Relaxed surfaces of Tb5S7 (C2/m)

Miller indices refer to the conventional cell with roughly a = 12.9 Å, b = 3.8 Å, c = 11.6 Å, beta = 104.9°. A slab's termination, or an adsorbate's site, needn't be the most stable one. Unless it was free, the lattice is the bulk crystal's, which may come from another functional.

A (001) slab (7 S and 5 Tb atoms), relaxed in r2SCAN+rVV10 with the first 4 atoms held:
12
Lattice="3.8081 0 0 -1.9041 6.4196 0 0 0 25.0514" pbc="T T F"
S 0 4.365 11.007
S 0 1.162 12.538
Tb 1.904 3.117 12.835
S 0 4.524 14.376
S 1.904 4.911 7.789
Tb 0 3.268 8.568
S 1.904 1.478 9.245
Tb 1.904 6.213 10.14
Tb 1.904 6.409 15.045
S 1.904 1.807 15.728
Tb 0 3.472 16.762
S 1.904 5.164 17.478

A (101) slab (21 S and 15 Tb atoms), relaxed in r2SCAN+rVV10 with the first 12 atoms held:
36
Lattice="3.8081 0 0 0 19.3587 0 0 0 25.9389" pbc="T T F"
S 1.904 18.145 11.405
S 0 2.343 11.675
S 0 5.842 12.28
Tb 1.904 7.806 12.72
Tb 1.904 15.593 12.89
Tb 0 0 12.969
Tb 1.904 3.765 13.049
S 0 9.679 12.969
Tb 1.904 11.552 13.219
S 0 13.517 13.659
S 0 17.015 14.264
S 1.904 1.214 14.534
S 1.904 16.538 7.865
S 0 12.453 7.959
S 1.904 0.681 8.6
S 1.904 4.523 8.95
Tb 1.904 14.122 8.945
Tb 0 2.506 9.056
Tb 0 17.802 9.246
Tb 0 6.343 9.652
S 1.904 8.385 9.751
Tb 0 10.533 9.805
S 1.904 12.106 10.762
S 0 15.305 10.76
S 0 4.054 15.179
S 1.904 7.253 15.177
Tb 0 8.825 16.134
S 1.904 10.973 16.188
Tb 0 13.016 16.287
Tb 0 1.556 16.693
Tb 0 16.853 16.883
Tb 1.904 5.237 16.994
S 1.904 14.835 16.989
S 1.904 18.678 17.339
S 0 6.906 17.98
S 1.904 2.821 18.074

A (31-1) slab (28 S and 20 Tb atoms), relaxed in r2SCAN+rVV10:
48
Lattice="8.593 0 0 3.8587 11.2375 0 0 0 25.8084" pbc="T T F"
S 5.226 2.541 7.438
Tb 2.62 2.558 8.292
S 8.86 0.838 8.446
S 8.787 4.155 8.398
Tb 6.14 4.808 8.523
S 3.486 5.416 8.535
Tb 6.147 0.376 8.726
S 7.336 11.09 8.85
Tb 9.682 6.662 8.998
S 6.98 7.41 8.956
S 10.923 9.113 9.333
Tb 5.058 9.663 9.511
Tb 8.502 2.506 10.728
S 2.621 2.82 10.871
S 6.271 4.341 11.143
S 6.239 1.002 11.3
Tb 3.658 5.239 11.279
Tb 3.569 0.413 11.525
S 9.789 6.214 11.534
Tb 7.207 6.95 11.705
S 4.73 11.123 11.713
S 4.591 7.794 11.813
Tb 11.024 9.583 12.19
S 8.306 9.301 12.389
S 8.675 3.056 13.42
Tb 5.957 2.774 13.619
S 3.796 4.563 13.996
S 3.657 1.235 14.095
Tb 9.774 5.407 14.104
Tb 0.96 0.707 14.283
S 7.192 6.144 14.274
S 6.883 0.118 14.509
Tb 4.73 7.119 14.529
S 10.709 8.017 14.665
S 5.766 9.538 14.938
Tb 8.478 9.852 15.081
Tb 3.329 2.694 16.297
S 6.057 3.245 16.475
Tb 7.298 5.695 16.81
S 10 4.947 16.853
S 1.052 1.267 16.958
Tb 6.975 0.744 17.082
S 4.901 6.942 17.273
Tb 10.84 7.55 17.285
S 4.262 0.282 17.362
S 8.194 8.203 17.41
Tb 5.768 9.799 17.517
S 11.754 9.817 18.37

A (20-3) slab (42 S and 30 Tb atoms), relaxed in r2SCAN+rVV10 with the first 26 atoms held:
72
Lattice="7.6163 0 0 1.9041 19.7868 0 0 0 26.2837" pbc="T T F"
S 1.904 16.451 11.325
S 5.712 16.451 11.325
S 3.808 13.129 11.594
S 7.616 13.129 11.594
S 1.904 9.611 12.153
S 5.712 9.611 12.153
S 1.904 5.799 12.542
S 5.712 5.799 12.542
Tb 3.808 7.832 13.015
Tb 7.616 7.832 13.015
Tb 3.808 15.571 12.997
Tb 7.616 15.571 12.997
Tb 3.808 3.912 13.142
Tb 7.616 3.912 13.142
Tb 1.904 12.04 13.287
Tb 5.712 12.04 13.287
Tb 1.904 19.779 13.269
Tb 5.712 19.779 13.269
S 1.904 2.025 13.742
S 5.712 2.025 13.742
S 3.808 18 14.131
S 7.616 18 14.131
S 1.904 14.481 14.69
S 5.712 14.481 14.69
S 3.808 11.16 14.959
S 7.616 11.16 14.959
S 5.712 2.59 8.146
S 1.897 18.531 8.093
S 5.72 18.531 8.093
S 7.616 14.743 8.346
S 3.808 14.79 8.397
S 3.8 11.111 8.88
S 7.625 11.105 8.882
Tb 3.951 0.983 9.43
Tb 7.473 0.983 9.43
Tb 7.616 17.175 9.397
Tb 3.808 17.261 9.443
Tb 1.904 9.295 9.548
Tb 5.713 9.32 9.544
Tb 1.91 13.247 9.474
Tb 5.706 13.251 9.474
S 3.869 7.268 9.601
S 7.556 7.268 9.605
Tb 5.712 4.927 9.756
Tb 1.904 5.472 9.995
S 3.603 3.481 10.518
S 7.822 3.481 10.517
S 1.904 0.018 11.091
S 7.616 19.722 11.141
S 5.712 7.889 15.143
S 1.904 7.806 15.192
S 3.603 4.343 15.766
S 7.821 4.343 15.766
Tb 1.904 2.352 16.288
Tb 5.712 2.897 16.528
S 3.868 0.556 16.679
S 7.556 0.556 16.683
Tb 3.808 18.316 16.736
Tb 7.615 18.291 16.74
Tb 1.904 10.349 16.841
Tb 3.803 14.364 16.81
Tb 7.622 14.36 16.81
Tb 3.951 6.841 16.854
Tb 7.473 6.841 16.854
Tb 5.712 10.436 16.886
S 1.912 16.499 17.404
S 5.703 16.506 17.402
S 1.904 12.821 17.887
S 5.713 12.867 17.938
S 5.712 5.234 18.138
S 3.815 9.08 18.191
S 7.609 9.08 18.191
